Relaxed structures from a DFT study of the 180° domain wall on (10-10) in wurtzite Al0.833Mg0.111Ta0.056N

They can include metastable forms and reference structures, such as a clean host or a free molecule. Learned potentials proposed many of the starting structures, and made any amorphous part.

The alloy with the wall at one place (Al90Mg12N108Ta6), relaxed in r2SCAN+rVV10:
216
Lattice="9.9979 0 -0.0045 0 9.4692 0.0006 -0.0117 1.5813 24.6498" pbc="T T T"
Al 4.757 2.222 0.939
Al 9.601 2.238 0.942
N 2.716 2.257 0.931
N 7.716 5.448 0.943
N 2.714 5.473 0.906
Al 4.734 5.495 0.924
Al 9.617 5.495 0.938
N 7.781 8.471 0.884
Al 9.649 8.572 0.949
N 2.715 8.575 0.961
Al 4.669 8.589 0.973
N 7.772 2.381 1.065
N 0.243 0.688 1.846
Mg 7.159 0.653 1.793
Ta 2.213 3.87 1.843
N 5.17 3.875 1.841
Al 7.133 3.895 1.771
N 5.247 7.019 1.849
Al 7.149 7.021 1.802
Al 2.144 0.656 1.854
N 5.128 0.681 1.863
N 0.267 3.886 1.86
N 0.251 7.005 1.856
Al 2.131 7.049 1.861
Al 4.593 0.663 3.643
N 2.734 0.821 3.608
N 7.75 3.954 3.628
N 2.779 6.884 3.581
N 7.713 7.012 3.613
Al 9.689 0.657 3.659
N 2.743 3.861 3.735
Al 4.675 3.908 3.681
Al 9.658 3.894 3.689
Al 4.643 7.002 3.652
Al 9.617 7.036 3.658
N 7.775 0.638 3.773
N 0.206 2.298 4.542
Al 2.119 2.236 4.608
N 5.211 2.304 4.561
Ta 7.189 2.283 4.561
N 0.242 5.443 4.558
N 5.243 5.438 4.582
Al 2.14 5.497 4.607
Al 7.144 5.519 4.585
Al 7.132 8.523 4.606
N 0.145 8.576 4.554
Mg 2.184 8.575 4.583
N 5.204 8.573 4.553
N 7.845 2.316 6.311
Al 9.618 5.407 6.348
N 7.77 5.526 6.325
Al 9.601 8.623 6.321
N 2.644 2.282 6.393
Al 4.564 2.275 6.449
Al 9.721 2.282 6.405
Al 4.626 5.429 6.407
N 2.71 5.453 6.386
N 7.75 8.48 6.359
Al 4.624 8.623 6.404
N 2.748 8.584 6.514
N 5.152 0.726 7.159
Al 7.109 7.002 7.229
N 0.197 0.683 7.303
Al 2.151 0.671 7.343
Mg 7.144 0.673 7.34
N 0.234 3.88 7.313
Al 2.163 3.875 7.314
N 5.07 3.86 7.294
Mg 7.116 3.907 7.348
N 0.263 7.01 7.257
Al 2.223 7.027 7.296
N 5.216 7 7.307
Mg 4.653 0.721 9.109
Al 9.652 0.757 9.131
Al 9.64 3.812 9.129
N 2.704 3.872 9.12
Al 4.628 3.856 9.124
N 2.679 6.992 9.132
Al 4.641 7.002 9.129
N 7.753 6.991 9.119
Ta 9.705 7.014 9.117
N 2.586 0.715 9.15
N 7.778 0.705 9.296
N 7.795 3.885 9.254
N 0.24 2.286 10.038
Al 2.154 2.291 10.037
Al 7.129 2.32 10.014
N 5.21 5.439 10.03
Al 2.235 8.617 10.043
Al 7.095 8.611 10.018
N 5.283 2.402 10.079
N 0.261 5.419 10.057
Al 2.221 5.408 10.067
Al 7.1 5.379 10.088
N 5.261 8.474 10.074
N 0.248 8.615 10.086
Al 9.68 2.337 11.835
N 2.781 2.38 11.786
Al 4.639 2.36 11.817
N 7.741 2.373 11.849
N 2.768 8.508 11.809
Al 4.636 8.532 11.831
N 7.752 8.493 11.816
N 2.74 5.443 11.86
Al 4.626 5.436 11.869
Al 9.637 5.422 11.939
N 7.741 5.456 11.874
Al 9.671 8.56 11.926
N 0.27 3.864 12.627
Al 2.167 3.856 12.734
N 5.224 3.89 12.739
Al 2.183 7.009 12.73
N 5.202 6.997 12.744
Mg 2.174 10.198 12.723
N 5.326 10.168 12.709
Al 7.127 3.909 12.779
N 0.246 7.009 12.75
Al 7.109 6.977 12.764
Ta 7.352 10.18 12.777
N 9.874 10.183 12.81
N 7.208 3.736 14.6
N 2.396 3.844 14.592
Al 5.298 3.848 14.645
N 2.286 7.037 14.627
Al 5.327 7.035 14.647
N 7.204 7.16 14.584
Mg 0.261 3.857 14.667
Al 0.341 7.016 14.683
Al 0.301 10.188 14.706
N 2.189 10.19 14.729
Al 5.294 10.177 14.664
N 7.262 10.186 14.711
Al 2.856 5.418 15.414
Al 2.832 8.628 15.431
N 4.736 2.245 15.522
Al 2.823 2.289 15.496
Mg 7.803 5.448 15.536
N 4.752 5.466 15.514
N 4.716 8.618 15.516
N 9.739 8.595 15.536
N 9.68 2.177 15.631
Al 7.84 2.33 15.604
N 9.818 5.555 15.587
Al 7.849 8.564 15.562
Al 5.341 2.293 17.333
Al 0.275 5.43 17.325
N 2.262 5.392 17.303
Al 5.36 5.37 17.321
Al 0.277 8.62 17.339
Al 5.367 8.642 17.312
N 2.243 8.652 17.299
N 7.219 8.696 17.302
Al 0.308 2.271 17.363
N 2.219 2.275 17.354
N 7.23 2.282 17.398
N 7.167 5.338 17.448
N 4.672 3.827 18.125
Al 2.849 3.819 18.188
N 9.769 3.858 18.249
N 4.675 7.063 18.235
Al 2.859 10.213 18.184
Al 7.817 10.183 18.249
Al 7.825 3.865 18.287
N 0.026 7.033 18.297
Ta 2.712 7.018 18.259
Mg 7.851 7.005 18.266
N 4.735 10.175 18.264
N 9.741 10.161 18.288
N 2.21 3.908 20.046
Mg 5.394 3.909 20.035
N 2.222 10.093 20.028
N 7.452 3.834 20.131
Al 0.194 3.889 20.077
Al 0.276 7.028 20.14
Al 5.38 7.011 20.134
Al 0.251 10.127 20.085
Al 5.377 10.129 20.062
N 7.268 10.168 20.077
N 7.238 7.039 20.183
N 2.223 7.05 20.169
N 4.649 5.538 20.903
N 4.646 2.161 21.039
Ta 2.744 2.265 20.977
Al 7.862 2.261 21.008
N 9.853 2.256 21.016
Al 2.861 5.463 21.032
Al 7.846 5.462 21.02
N 9.799 5.458 21.014
Al 2.892 8.585 21.043
N 4.759 8.616 20.998
Al 7.808 8.581 21.015
N 9.736 8.597 21.026
N 7.217 2.141 22.748
N 2.247 5.444 22.827
Mg 5.356 5.454 22.798
N 7.355 5.537 22.767
Al 0.329 8.599 22.839
N 2.233 8.611 22.799
Al 5.367 8.603 22.844
N 7.252 8.597 22.822
Al 5.367 2.223 22.883
Al 0.286 2.288 22.886
N 2.236 2.254 22.864
Al 0.298 5.431 22.861
Al 2.864 7.038 23.628
N 4.717 3.736 23.745
Al 2.843 3.879 23.683
Mg 7.747 3.861 23.691
Al 7.825 7.014 23.662
N 9.793 7.041 23.734
Al 2.834 10.121 23.744
N 4.728 10.148 23.727
Al 7.835 10.137 23.682
N 9.793 10.168 23.706
N 9.917 3.85 23.767
N 4.713 7.137 23.755

The alloy with the wall at one place (Al90Mg12N108Ta6), relaxed in r2SCAN+rVV10:
216
Lattice="9.9979 0 0.0097 0 9.4692 -0.0001 0.0233 1.5796 24.6489" pbc="T T T"
N 7.633 8.469 0.848
N 2.717 2.304 0.936
N 7.772 2.409 0.894
N 2.7 8.573 0.948
Al 4.652 2.276 0.967
Al 9.653 2.296 0.984
N 2.819 5.44 1.023
Al 4.695 5.436 0.979
N 7.693 5.449 1.024
Al 9.665 5.45 1.008
Al 4.685 8.598 0.967
Mg 9.708 8.578 0.976
Al 2.139 0.702 1.748
Al 2.142 3.892 1.728
N 5.108 0.721 1.82
Mg 7.174 0.686 1.819
N 0.26 3.879 1.82
N 5.257 3.85 1.845
Al 2.167 6.987 1.826
N 5.229 6.998 1.849
N 0.294 0.828 1.906
Al 7.149 3.822 1.873
N 0.303 6.887 1.923
Al 7.121 7.085 1.877
N 2.726 0.626 3.628
Al 4.717 0.658 3.613
Al 9.621 0.668 3.648
N 2.73 3.924 3.596
Al 4.694 3.896 3.628
N 7.776 3.948 3.614
Al 9.629 3.895 3.638
Al 4.675 7.023 3.648
N 7.816 0.618 3.738
N 2.758 7.012 3.679
N 7.747 7.006 3.675
Al 9.632 6.998 3.665
N 5.282 8.576 4.426
Al 7.171 5.443 4.544
Al 2.12 5.473 4.495
Al 2.118 8.542 4.517
N 0.336 2.313 4.597
Ta 2.311 2.275 4.56
N 4.921 2.297 4.552
Mg 7.121 2.269 4.582
N 0.248 5.425 4.601
N 5.243 5.433 4.563
N 0.251 8.567 4.574
Al 7.166 8.596 4.559
N 2.759 5.357 6.329
Al 4.731 2.275 6.431
Al 9.618 2.29 6.447
Al 4.754 5.396 6.384
N 7.722 5.427 6.374
Al 9.601 5.386 6.384
N 2.64 8.631 6.366
Mg 4.797 8.624 6.37
N 7.713 8.555 6.424
Al 9.594 8.627 6.367
N 2.732 2.278 6.48
N 7.792 2.323 6.484
N 0.232 0.696 7.278
N 5.326 0.814 7.26
Al 7.163 0.751 7.311
Al 7.165 3.845 7.312
N 0.258 3.873 7.32
N 5.241 3.857 7.308
N 0.275 6.996 7.293
Ta 2.234 6.998 7.279
Al 7.12 6.981 7.319
Al 2.107 0.702 7.356
Al 2.129 3.846 7.35
N 5.188 6.895 7.376
N 2.618 0.706 9.122
Al 9.627 0.713 9.126
N 7.792 0.804 9.078
Al 4.68 3.849 9.144
N 2.755 3.86 9.111
N 7.75 3.867 9.116
N 7.778 6.876 9.061
Mg 4.704 0.699 9.156
Al 9.619 3.873 9.15
N 2.723 6.991 9.162
Al 4.72 6.993 9.195
Al 9.607 6.974 9.191
Al 2.135 2.285 9.928
N 0.233 2.302 10.001
Al 7.166 2.291 9.973
N 0.283 5.421 10.017
N 5.176 5.41 10.032
Al 7.13 5.398 9.985
N 0.232 8.572 9.999
Al 2.177 8.621 9.988
Mg 7.192 8.594 9.995
N 5.271 2.398 10.096
Al 2.191 5.381 10.05
N 5.084 8.475 10.144
N 7.229 5.309 11.836
Al 0.257 2.322 11.868
N 2.263 2.321 11.851
N 7.341 2.288 11.908
Al 5.426 2.357 11.907
Al 0.358 5.438 11.919
N 2.304 5.419 11.918
Al 5.356 5.406 11.915
Al 5.421 8.521 11.922
Al 0.24 8.553 11.884
N 2.265 8.565 11.883
N 7.258 8.696 12.03
Mg 7.846 6.959 12.743
Al 7.879 10.207 12.742
N 4.764 3.843 12.835
Al 2.889 3.889 12.818
Al 7.869 3.869 12.757
N 9.774 3.867 12.793
Al 2.881 6.969 12.813
N 4.772 6.984 12.835
N 9.884 7 12.805
Ta 2.807 10.185 12.781
N 4.745 10.205 12.817
N 9.841 10.184 12.809
N 2.231 3.729 14.539
Al 0.373 3.849 14.595
Al 5.398 3.873 14.631
N 7.312 3.855 14.567
Al 0.426 6.984 14.576
Al 5.32 6.953 14.645
N 2.28 7.133 14.568
Al 0.347 10.208 14.629
N 7.26 10.275 14.587
N 7.239 6.945 14.722
N 2.274 10.173 14.676
Al 5.349 10.218 14.656
N 4.776 2.29 15.533
N 9.772 2.276 15.53
Al 7.861 2.363 15.542
Mg 2.85 5.416 15.543
N 4.88 5.397 15.524
N 9.806 5.435 15.517
N 4.816 8.62 15.485
Ta 7.811 8.594 15.503
N 9.8 8.6 15.543
Al 2.888 2.341 15.557
Al 7.861 5.367 15.563
Al 2.909 8.55 15.562
Al 0.407 2.234 17.309
N 2.308 2.298 17.344
N 7.244 2.363 17.274
N 7.276 5.34 17.31
Al 5.394 5.435 17.325
Al 0.406 5.492 17.319
N 2.345 8.603 17.344
N 7.189 8.614 17.258
Al 5.383 2.288 17.362
Al 0.452 8.594 17.403
Al 5.295 8.585 17.361
N 2.249 5.406 17.486
N 4.757 7 18.132
Al 7.785 3.846 18.213
N 9.763 3.841 18.203
Al 2.92 3.868 18.229
N 4.798 3.851 18.286
Al 2.888 6.984 18.273
Mg 7.857 6.983 18.308
N 9.917 7.032 18.255
Al 2.887 10.185 18.268
N 4.796 10.183 18.27
Mg 7.868 10.219 18.297
N 9.928 10.176 18.257
Al 0.405 7.076 20.048
N 2.274 3.818 20.083
Al 5.377 3.849 20.101
N 7.346 3.842 20.077
Ta 0.332 3.854 20.061
N 2.318 7.023 20.113
Mg 5.347 7.028 20.099
Al 0.416 10.125 20.05
N 2.302 10.2 20.072
Al 5.377 10.166 20.12
N 7.373 7.026 20.241
N 7.254 10.178 20.206
Al 2.933 2.226 21.032
Al 7.797 2.249 21.032
N 4.81 2.291 21.007
N 9.774 2.252 20.999
Al 2.909 5.462 21.025
Al 7.828 5.452 20.956
N 9.794 5.467 21.019
Al 2.882 8.627 21.011
Al 7.899 8.611 20.954
N 9.811 8.604 20.972
N 4.756 5.311 21.058
N 4.732 8.708 21.067
N 2.302 2.283 22.814
N 7.269 2.303 22.829
N 2.248 5.349 22.762
N 7.299 5.331 22.773
Al 5.352 5.364 22.809
Al 0.387 8.65 22.776
N 2.242 8.689 22.762
Al 5.348 8.671 22.8
N 7.29 8.686 22.776
Al 0.418 2.264 22.867
Al 5.372 2.28 22.852
Al 0.403 5.425 22.872
N 9.769 10.188 23.568
N 4.796 3.849 23.724
Al 7.898 3.809 23.723
N 9.817 3.846 23.688
Al 2.873 3.858 23.685
Mg 2.883 7.034 23.669
Ta 7.62 7.03 23.73
N 9.689 7.022 23.69
Al 2.856 10.162 23.702
N 4.78 10.188 23.719
Al 7.898 10.224 23.716
N 5.197 7.011 23.755

The alloy with the wall at one place (Al90Mg12N108Ta6), relaxed in r2SCAN+rVV10:
216
Lattice="9.9979 0 0 0 9.4692 0 0.0471 1.5793 24.6488" pbc="T T T"
N 7.635 8.469 0.847
N 2.72 2.304 0.935
N 7.775 2.41 0.894
N 2.704 8.573 0.949
Al 4.655 2.277 0.965
Al 9.656 2.296 0.975
N 2.822 5.44 1.024
Al 4.698 5.435 0.977
N 7.696 5.449 1.024
Al 9.668 5.45 0.999
Al 4.688 8.598 0.965
Mg 9.71 8.578 0.967
Al 2.141 0.703 1.747
Al 2.143 3.89 1.728
N 5.113 0.722 1.817
Mg 7.179 0.686 1.818
N 0.262 3.879 1.821
N 5.261 3.85 1.842
Al 2.171 6.988 1.827
N 5.232 6.997 1.846
N 0.297 0.828 1.908
Al 7.154 3.822 1.874
N 0.307 6.887 1.923
Al 7.124 7.084 1.874
N 2.731 0.627 3.627
Al 4.723 0.66 3.609
Al 9.63 0.668 3.644
N 2.733 3.922 3.594
Al 4.698 3.896 3.623
N 7.78 3.947 3.616
Al 9.634 3.893 3.633
Al 4.681 7.022 3.645
N 7.823 0.62 3.737
N 2.763 7.013 3.684
N 7.753 7.004 3.67
Al 9.639 6.998 3.657
N 5.294 8.576 4.416
Al 7.181 5.444 4.542
Al 2.113 5.472 4.492
Al 2.12 8.544 4.52
Al 7.178 8.595 4.55
N 0.35 2.311 4.598
Ta 2.322 2.274 4.563
N 4.921 2.298 4.552
Mg 7.123 2.269 4.579
N 0.246 5.425 4.6
N 5.253 5.433 4.558
N 0.256 8.566 4.578
N 2.759 5.332 6.312
Mg 4.786 8.652 6.346
Al 4.728 2.279 6.439
Al 9.63 2.288 6.446
Al 4.729 5.37 6.366
N 7.735 5.444 6.386
Al 9.627 5.41 6.391
N 7.727 8.539 6.416
Al 9.622 8.602 6.379
N 2.656 8.655 6.365
N 2.75 2.277 6.493
N 7.813 2.326 6.473
N 5.328 0.813 7.235
N 0.251 0.694 7.263
Al 7.192 0.749 7.282
Al 2.146 3.846 7.324
Al 7.187 3.845 7.286
N 0.259 3.873 7.29
N 5.239 3.86 7.287
N 0.356 6.992 7.269
Ta 2.395 7.002 7.295
Al 7.087 6.987 7.279
Al 2.138 0.708 7.357
N 5.018 6.903 7.359
N 7.525 0.781 9.087
N 7.216 6.881 9.11
Al 0.156 0.694 9.175
N 2.254 0.707 9.209
Mg 5.406 0.702 9.22
Al 0.321 3.873 9.196
N 2.257 3.883 9.183
Al 5.369 3.857 9.199
N 7.285 3.854 9.164
Al 0.306 7.004 9.215
N 2.311 6.989 9.245
Al 5.336 6.958 9.235
Al 2.886 2.299 9.988
Al 7.868 2.289 10.008
Al 7.825 5.407 10.035
N 9.786 2.321 10.08
N 4.723 2.391 10.146
Al 2.896 5.377 10.123
N 4.745 5.398 10.101
N 9.766 5.439 10.068
Al 2.892 8.625 10.052
Mg 7.82 8.563 10.053
N 9.899 8.557 10.078
N 4.727 8.47 10.156
N 2.243 2.323 11.841
N 7.228 5.317 11.804
Al 0.297 2.327 11.864
N 7.292 2.292 11.865
Al 5.4 2.362 11.856
Al 0.359 5.443 11.89
N 2.278 5.419 11.899
Al 5.375 5.405 11.892
Al 5.398 8.523 11.889
Al 0.308 8.551 11.873
N 2.283 8.575 11.882
N 7.206 8.699 11.991
Mg 7.845 6.975 12.745
Al 7.857 10.205 12.722
N 4.767 3.848 12.83
Al 2.88 3.892 12.825
Al 7.855 3.868 12.752
N 9.768 3.869 12.782
Al 2.87 6.965 12.825
N 4.772 6.981 12.821
N 9.897 7.006 12.797
Ta 2.788 10.195 12.808
N 4.724 10.209 12.81
N 9.839 10.183 12.799
N 2.225 3.729 14.542
Al 0.363 3.852 14.591
Al 5.391 3.873 14.624
N 7.305 3.856 14.56
Al 0.421 6.983 14.576
Al 5.315 6.955 14.635
N 2.278 7.131 14.577
Al 0.329 10.209 14.631
Al 5.342 10.22 14.646
N 7.255 10.274 14.571
N 7.236 6.95 14.716
N 2.258 10.173 14.697
N 4.77 2.29 15.53
N 9.763 2.279 15.523
Al 7.855 2.364 15.537
Mg 2.848 5.415 15.549
N 4.877 5.399 15.519
N 9.8 5.436 15.51
N 4.812 8.622 15.481
Ta 7.805 8.597 15.503
N 9.791 8.599 15.539
Al 2.882 2.343 15.565
Al 7.857 5.368 15.559
Al 2.905 8.549 15.57
Al 0.401 2.235 17.31
N 2.303 2.3 17.349
N 7.239 2.363 17.268
N 7.272 5.34 17.305
Al 5.39 5.437 17.321
Al 0.401 5.493 17.32
N 2.341 8.603 17.349
N 7.183 8.616 17.257
Al 5.378 2.288 17.359
Al 0.448 8.595 17.406
Al 5.29 8.586 17.359
N 2.245 5.406 17.489
N 4.753 7.001 18.13
Al 7.782 3.847 18.209
N 9.758 3.842 18.194
Al 2.917 3.869 18.232
N 9.913 7.032 18.247
N 9.923 10.177 18.248
N 4.795 3.852 18.284
Al 2.885 6.984 18.275
Mg 7.853 6.983 18.307
Al 2.883 10.186 18.27
N 4.792 10.183 18.269
Mg 7.864 10.221 18.297
Al 0.403 7.076 20.049
N 2.272 3.819 20.085
Al 5.375 3.849 20.099
N 7.344 3.842 20.074
Ta 0.329 3.854 20.062
N 2.316 7.023 20.115
Mg 5.345 7.029 20.097
Al 0.413 10.126 20.052
N 2.3 10.201 20.074
Al 5.375 10.167 20.119
N 7.371 7.027 20.24
N 7.252 10.178 20.206
Al 2.932 2.227 21.033
Al 7.795 2.249 21.031
N 4.809 2.291 21.006
N 9.772 2.253 20.99
Al 2.908 5.462 21.026
Al 7.827 5.452 20.955
N 9.793 5.467 21.01
Al 2.881 8.628 21.012
Al 7.898 8.611 20.953
N 9.81 8.604 20.963
N 4.755 5.312 21.057
N 4.73 8.708 21.066
N 2.302 2.283 22.814
N 7.269 2.303 22.829
N 2.248 5.35 22.763
N 7.299 5.331 22.772
Al 5.353 5.364 22.807
Al 0.387 8.65 22.776
N 2.242 8.689 22.763
Al 5.348 8.671 22.799
N 7.291 8.686 22.776
Al 0.419 2.264 22.867
Al 5.372 2.281 22.851
Al 0.403 5.425 22.873
N 9.771 10.188 23.559
N 4.796 3.849 23.723
Al 7.899 3.81 23.723
N 9.819 3.846 23.68
Al 2.874 3.858 23.685
Mg 2.883 7.034 23.671
Ta 7.622 7.03 23.73
N 9.689 7.022 23.68
Al 2.856 10.163 23.703
N 4.781 10.188 23.718
Al 7.9 10.224 23.715
N 5.198 7.011 23.753

The alloy with the wall at one place (Al90Mg12N108Ta6), relaxed in r2SCAN+rVV10:
216
Lattice="9.9979 0 0 0 9.4692 0 0.0471 1.5793 24.6488" pbc="T T T"
N 2.732 2.305 0.941
N 7.787 2.411 0.896
N 7.648 8.47 0.85
Al 4.667 2.277 0.97
Al 9.668 2.297 0.977
N 2.834 5.442 1.028
Al 4.71 5.437 0.982
N 7.708 5.45 1.028
Al 9.679 5.451 1.001
N 2.715 8.574 0.953
Al 4.699 8.599 0.97
Mg 9.723 8.579 0.969
Al 2.157 3.893 1.733
Al 2.155 0.704 1.753
N 5.124 0.722 1.823
Mg 7.19 0.687 1.822
N 0.276 3.88 1.823
N 5.273 3.852 1.847
Al 2.182 6.988 1.831
N 0.31 0.829 1.909
Al 7.166 3.823 1.877
N 0.319 6.888 1.926
N 5.245 6.999 1.851
Al 7.137 7.087 1.88
N 2.744 0.627 3.634
Al 4.735 0.659 3.617
Al 9.639 0.669 3.641
N 2.748 3.925 3.601
Al 4.711 3.897 3.629
N 7.794 3.95 3.617
Al 9.647 3.896 3.632
N 7.834 0.619 3.739
N 2.776 7.014 3.684
Al 4.693 7.024 3.65
N 7.766 7.007 3.677
Al 9.651 6.999 3.66
N 5.301 8.577 4.428
Al 7.191 5.444 4.548
Al 2.139 5.475 4.502
Al 2.138 8.543 4.525
N 0.355 2.313 4.601
Ta 2.33 2.276 4.567
N 4.939 2.299 4.554
Mg 7.14 2.269 4.585
N 0.268 5.426 4.605
N 5.262 5.434 4.563
N 0.271 8.569 4.578
Al 7.185 8.597 4.562
N 2.78 5.359 6.334
Al 4.75 2.277 6.433
Al 9.638 2.289 6.439
Al 4.773 5.395 6.382
N 7.746 5.429 6.377
Al 9.623 5.387 6.379
N 2.662 8.633 6.375
Mg 4.819 8.623 6.371
N 7.734 8.557 6.425
Al 9.614 8.629 6.361
N 2.752 2.278 6.488
N 7.813 2.323 6.484
N 0.25 0.697 7.287
N 5.347 0.815 7.254
Al 7.185 0.752 7.318
Al 7.188 3.846 7.316
N 0.282 3.871 7.322
N 5.262 3.861 7.309
N 0.301 6.999 7.297
Ta 2.264 6.999 7.292
Al 7.146 6.983 7.324
Al 2.126 0.704 7.37
Al 2.155 3.847 7.361
N 5.211 6.89 7.375
N 2.625 0.704 9.141
Mg 4.728 0.697 9.14
Al 9.646 0.715 9.125
N 7.805 0.806 9.085
N 2.775 3.872 9.122
Al 4.717 3.861 9.142
N 7.765 3.865 9.113
Al 9.641 3.868 9.134
N 7.796 6.886 9.065
N 2.746 6.995 9.178
Al 4.769 6.983 9.191
Al 9.629 6.985 9.171
N 0.26 2.303 10.045
Al 2.146 2.293 9.962
Al 7.18 2.294 9.996
N 0.292 5.426 10.028
Al 7.173 5.403 10.016
N 0.247 8.574 10.039
Al 2.144 8.621 10.012
Mg 7.204 8.599 10.043
N 5.311 2.398 10.102
Al 2.165 5.385 10.078
N 5.25 5.409 10.077
N 5.173 8.474 10.12
Al 9.641 2.323 11.832
N 2.786 2.351 11.789
Al 4.744 2.363 11.827
N 7.804 5.323 11.767
Al 9.648 5.418 11.837
N 2.736 8.551 11.829
N 7.76 2.28 11.86
N 2.765 5.415 11.854
Al 4.683 5.431 11.891
Al 4.724 8.512 11.856
Al 9.651 8.57 11.863
N 7.849 8.731 11.994
N 0.251 3.855 12.717
Al 2.161 3.892 12.743
Al 7.195 3.867 12.703
N 0.265 6.993 12.717
Mg 7.205 6.99 12.682
Al 7.121 10.213 12.681
N 5.256 3.866 12.779
Al 2.21 6.964 12.753
N 5.099 6.99 12.818
N 0.398 10.206 12.75
Ta 2.374 10.193 12.779
N 5.071 10.188 12.763
N 2.234 3.723 14.574
Al 0.35 3.846 14.622
N 7.337 3.861 14.585
Al 0.391 6.986 14.611
N 2.258 7.136 14.596
N 7.209 10.281 14.589
Al 5.396 3.877 14.66
Al 5.297 6.96 14.655
N 7.258 6.956 14.735
Al 0.389 10.208 14.689
N 2.345 10.175 14.747
Al 5.277 10.216 14.656
N 4.777 2.303 15.545
N 9.763 2.265 15.522
Al 7.85 2.355 15.528
Mg 2.858 5.417 15.526
N 4.876 5.402 15.533
N 9.792 5.435 15.514
N 4.81 8.612 15.504
Ta 7.804 8.614 15.484
N 9.8 8.612 15.522
Al 2.908 2.353 15.578
Al 7.86 5.372 15.562
Al 2.922 8.536 15.579
N 7.201 8.619 17.25
Al 0.411 2.236 17.321
N 7.252 2.363 17.271
N 7.275 5.341 17.311
Al 5.395 5.438 17.333
Al 0.413 5.493 17.324
N 2.309 2.302 17.359
Al 5.392 2.288 17.369
Al 0.457 8.594 17.413
N 2.346 8.599 17.359
Al 5.307 8.585 17.368
N 2.256 5.408 17.482
N 4.764 7.003 18.141
Al 7.789 3.848 18.21
N 9.767 3.844 18.193
Al 2.925 3.872 18.234
N 9.919 7.031 18.246
N 9.931 10.176 18.25
N 4.804 3.852 18.293
Al 2.895 6.983 18.278
Mg 7.857 6.987 18.304
Al 2.893 10.185 18.273
N 4.803 10.184 18.275
Mg 7.872 10.219 18.297
N 2.28 3.821 20.089
Al 5.385 3.85 20.105
N 7.355 3.843 20.078
Ta 0.338 3.856 20.064
N 2.324 7.022 20.119
Mg 5.356 7.03 20.104
Al 0.411 7.077 20.051
Al 0.423 10.127 20.055
N 2.309 10.201 20.078
Al 5.385 10.168 20.124
N 7.382 7.028 20.241
N 7.262 10.179 20.209
Al 2.942 2.228 21.036
N 4.819 2.292 21.011
Al 7.805 2.25 21.033
N 9.783 2.254 20.992
Al 2.918 5.463 21.031
Al 7.836 5.453 20.957
N 9.802 5.468 21.013
Al 2.89 8.628 21.015
Al 7.908 8.611 20.956
N 9.82 8.605 20.965
N 4.765 5.312 21.063
N 4.74 8.709 21.071
N 2.313 2.285 22.818
N 7.28 2.304 22.832
N 7.31 5.332 22.775
N 2.259 5.351 22.768
Al 5.363 5.364 22.812
Al 0.398 8.65 22.779
N 2.253 8.69 22.767
Al 5.358 8.672 22.804
N 7.301 8.687 22.779
Al 0.43 2.265 22.87
Al 5.383 2.281 22.855
Al 0.414 5.427 22.875
N 9.781 10.189 23.561
Al 7.91 3.811 23.726
N 9.83 3.847 23.681
Al 2.885 3.859 23.69
N 4.808 3.85 23.728
Mg 2.894 7.035 23.675
Ta 7.632 7.032 23.734
N 9.7 7.023 23.683
Al 2.867 10.164 23.707
N 4.792 10.189 23.723
Al 7.911 10.225 23.718
N 5.21 7.012 23.758
